Relaxed surfaces of ClCN (Pmmn)

Miller indices refer to the conventional cell with roughly a = 5.5 Å, b = 3.9 Å, c = 5.7 Å. A slab's termination, or an adsorbate's site, needn't be the most stable one. Unless it was free, the lattice is the bulk crystal's, which may come from another functional.

A (110) slab (10 C, 10 Cl and 10 N atoms), relaxed in r2SCAN:
30
Lattice="5.7079 0 0 0 6.802 0 0 0 26.5191" pbc="T T F"
Cl 0.869 1.021 6.759
C 2.483 1.015 6.775
N 3.641 1.012 6.783
N 2.067 4.413 6.783
C 3.225 4.416 6.775
Cl 4.839 4.422 6.759
N 2.066 0 10.014
C 3.224 0 10.015
Cl 0.871 3.4 10.015
C 2.484 3.401 10.015
N 3.642 3.401 10.014
Cl 4.836 6.801 10.015
N 2.066 2.382 13.26
C 3.225 2.382 13.26
Cl 4.837 2.382 13.26
Cl 0.871 5.783 13.26
C 2.483 5.783 13.26
N 3.642 5.783 13.26
Cl 0.871 1.364 16.504
C 2.484 1.363 16.504
N 3.642 1.363 16.505
N 2.066 4.764 16.505
C 3.224 4.764 16.504
Cl 4.836 4.765 16.504
C 3.225 0.348 19.744
N 2.067 0.351 19.736
C 2.483 3.749 19.744
N 3.641 3.752 19.736
Cl 4.839 0.342 19.76
Cl 0.869 3.743 19.76

A (110) slab (10 C, 10 Cl and 10 N atoms), relaxed in r2SCAN:
30
Lattice="5.7079 0 0 0 6.802 0 0 0 29.7639" pbc="T T F"
N 2.055 6.778 6.802
C 3.213 6.783 6.791
Cl 4.83 6.791 6.771
N 2.072 2.372 10.034
C 3.23 2.373 10.02
Cl 4.844 2.377 9.998
Cl 0.878 5.775 10.024
C 2.49 5.772 10.017
N 3.649 5.769 10.01
Cl 0.876 1.359 13.26
C 2.488 1.359 13.258
N 3.647 1.359 13.257
N 2.07 4.76 13.261
C 3.229 4.76 13.26
Cl 4.841 4.759 13.259
N 2.061 0.349 16.507
C 3.22 0.349 16.506
Cl 4.832 0.348 16.504
C 2.479 3.749 16.503
N 3.638 3.749 16.503
Cl 0.867 3.75 16.505
C 3.218 2.738 19.747
Cl 4.83 2.735 19.74
C 2.478 6.136 19.744
N 3.636 6.138 19.729
N 2.059 2.74 19.753
Cl 0.864 6.133 19.766
Cl 0.878 1.718 22.993
C 2.495 1.726 22.973
N 3.652 1.731 22.962

A (130) slab (16 C, 16 Cl and 16 N atoms), relaxed in r2SCAN:
48
Lattice="5.7079 0 0 0 16.9345 0 0 0 23.9665" pbc="T T F"
N 2.063 0.008 6.795
C 3.221 0.003 6.783
Cl 4.836 16.929 6.758
Cl 0.874 3.15 8.066
C 2.487 3.137 8.078
N 3.645 3.131 8.081
N 2.064 11.613 8.098
C 3.222 11.611 8.085
Cl 4.837 11.604 8.059
N 2.066 6.271 9.387
C 3.225 6.277 9.381
Cl 4.838 6.291 9.365
C 2.484 14.749 9.374
N 3.643 14.747 9.365
Cl 0.872 14.751 9.382
N 2.067 0.957 10.681
C 3.226 0.956 10.68
Cl 4.838 0.955 10.678
Cl 0.871 9.424 10.686
C 2.483 9.423 10.678
N 3.641 9.421 10.669
Cl 0.871 4.098 11.986
C 2.483 4.098 11.983
N 3.642 4.099 11.98
N 2.066 12.565 11.986
C 3.225 12.565 11.983
Cl 4.837 12.565 11.981
N 2.066 7.242 13.297
C 3.225 7.241 13.289
Cl 4.837 7.24 13.281
Cl 0.87 15.709 13.289
C 2.482 15.708 13.287
N 3.641 15.706 13.285
N 2.065 1.917 14.601
C 3.224 1.915 14.592
Cl 4.836 1.913 14.585
Cl 0.87 10.373 14.601
C 2.483 10.386 14.586
N 3.641 10.392 14.58
Cl 0.871 5.059 15.908
C 2.486 5.053 15.882
N 3.644 5.05 15.869
N 2.062 13.532 15.885
C 3.221 13.527 15.888
Cl 4.834 13.514 15.901
Cl 0.872 16.669 17.208
C 2.487 16.661 17.183
N 3.645 16.656 17.172

A (010) slab (16 C, 16 Cl and 16 N atoms), relaxed in r2SCAN:
48
Lattice="5.7079 0 0 0 10.9661 0 0 0 29.6412" pbc="T T F"
N 2.061 0 6.797
C 3.219 0 6.782
Cl 4.834 0 6.758
C 2.486 2.738 8.786
N 3.645 2.729 8.79
Cl 0.873 2.755 8.777
Cl 0.873 8.212 8.777
C 2.486 8.228 8.786
N 3.645 8.237 8.79
N 2.065 0 10.796
C 3.223 0 10.795
Cl 4.836 0 10.795
N 2.07 5.483 10.788
C 3.228 5.483 10.794
Cl 4.84 5.483 10.8
Cl 0.869 2.742 12.808
C 2.482 2.742 12.809
N 3.64 2.742 12.809
Cl 0.869 8.224 12.808
C 2.482 8.224 12.809
N 3.64 8.224 12.809
N 2.066 0 14.821
C 3.225 0 14.82
Cl 4.837 0 14.82
N 2.066 5.483 14.82
C 3.225 5.483 14.821
Cl 4.837 5.483 14.821
Cl 0.869 2.741 16.833
C 2.482 2.741 16.833
N 3.64 2.741 16.832
Cl 0.869 8.225 16.833
C 2.482 8.225 16.833
N 3.64 8.225 16.832
C 3.228 0 18.848
Cl 4.84 0 18.841
N 2.065 5.483 18.845
C 3.223 5.483 18.846
Cl 4.836 5.483 18.846
N 2.07 0 18.853
Cl 0.873 2.729 20.865
C 2.486 2.745 20.856
N 3.645 2.754 20.851
Cl 0.873 8.238 20.865
C 2.486 8.221 20.856
N 3.645 8.212 20.851
N 2.061 5.483 22.845
C 3.219 5.483 22.859
Cl 4.834 5.483 22.883

A (210) slab (10 C, 10 Cl and 10 N atoms), relaxed in r2SCAN:
30
Lattice="5.7079 0 0 0 9.7404 0 0 0 23.7366" pbc="T T F"
N 2.063 9.687 6.801
C 3.221 9.702 6.786
Cl 4.836 9.724 6.761
Cl 0.874 6.507 7.897
C 2.487 6.508 7.912
N 3.646 6.508 7.92
C 3.225 3.306 9.043
Cl 4.838 3.303 9.024
N 2.066 3.309 9.053
Cl 0.871 0.108 10.173
C 2.483 0.109 10.17
N 3.642 0.111 10.169
C 3.225 6.65 11.302
Cl 4.837 6.649 11.301
N 2.067 6.651 11.303
Cl 0.871 3.452 12.436
C 2.483 3.451 12.435
N 3.641 3.45 12.434
N 2.066 0.25 13.568
C 3.224 0.251 13.566
Cl 4.837 0.252 13.564
Cl 0.87 6.799 14.713
C 2.483 6.795 14.694
N 3.642 6.792 14.683
N 2.062 3.593 15.817
C 3.22 3.594 15.825
Cl 4.834 3.594 15.84
N 3.645 0.414 16.936
Cl 0.872 0.377 16.976
C 2.487 0.399 16.951
